Relaxed crystal structures

LuCo4B4 (P42/nmc), relaxed in r2SCAN:
{"group": "P4_2/nmc", "origin": 1, "cell": {"a": 4.97, "c": 6.863}, "sites": [["Lu", "2b", 0, 0, 0.5], ["Co", "8g", 0, 0.2456, 0.134], ["B", "8g", 0, 0.3241, 0.8402]]}

Co5B2P (I4/mcm), relaxed in r2SCAN:
{"group": "I4/mcm", "cell": {"a": 5.44, "c": 9.879}, "sites": [["Co", "16l", 0.1649, 0.6649, 0.1396], ["Co", "4c", 0, 0, 0], ["P", "4a", 0, 0, 0.25], ["B", "8h", 0.3776, 0.8776, 0]]}

LuCoB4 (Cmmm), relaxed in r2SCAN:
{"group": "Cmmm", "cell": {"a": 7.172, "b": 9.165, "c": 3.288}, "sites": [["Lu", "4i", 0, 0.2995, 0], ["Co", "4g", 0.1803, 0, 0], ["B", "4j", 0, 0.091, 0.5], ["B", "4h", 0.3746, 0, 0.5], ["B", "8q", 0.2227, 0.1563, 0.5]]}

LuCo2B6 (Immm), relaxed in r2SCAN:
{"group": "Immm", "cell": {"a": 3.101, "b": 6.054, "c": 8.228}, "sites": [["Lu", "2a", 0, 0, 0], ["Co", "4j", 0.5, 0, 0.3427], ["B", "4h", 0, 0.1488, 0.5], ["B", "8l", 0, 0.2379, 0.3057]]}

Lu3Co4B14 (Cmmm), relaxed in r2SCAN:
{"group": "Cmmm", "cell": {"a": 5.859, "b": 19.683, "c": 3.178}, "sites": [["Lu", "2a", 0, 0, 0], ["Lu", "4j", 0, 0.3056, 0.5], ["Co", "4i", 0, 0.4356, 0], ["Co", "4j", 0, 0.1507, 0.5], ["B", "4h", 0.3457, 0, 0.5], ["B", "8q", 0.2551, 0.0815, 0.5], ["B", "8p", 0.2309, 0.1294, 0], ["B", "8p", 0.157, 0.2134, 0]]}

LuCoB4 (Cmcm), relaxed in r2SCAN:
{"group": "Cmcm", "cell": {"a": 3.233, "b": 11.383, "c": 5.79}, "sites": [["Lu", "4c", 0, 0.4054, 0.25], ["Co", "4c", 0, 0.6725, 0.25], ["B", "8f", 0, 0.0637, 0.092], ["B", "8f", 0, 0.208, 0.0144]]}
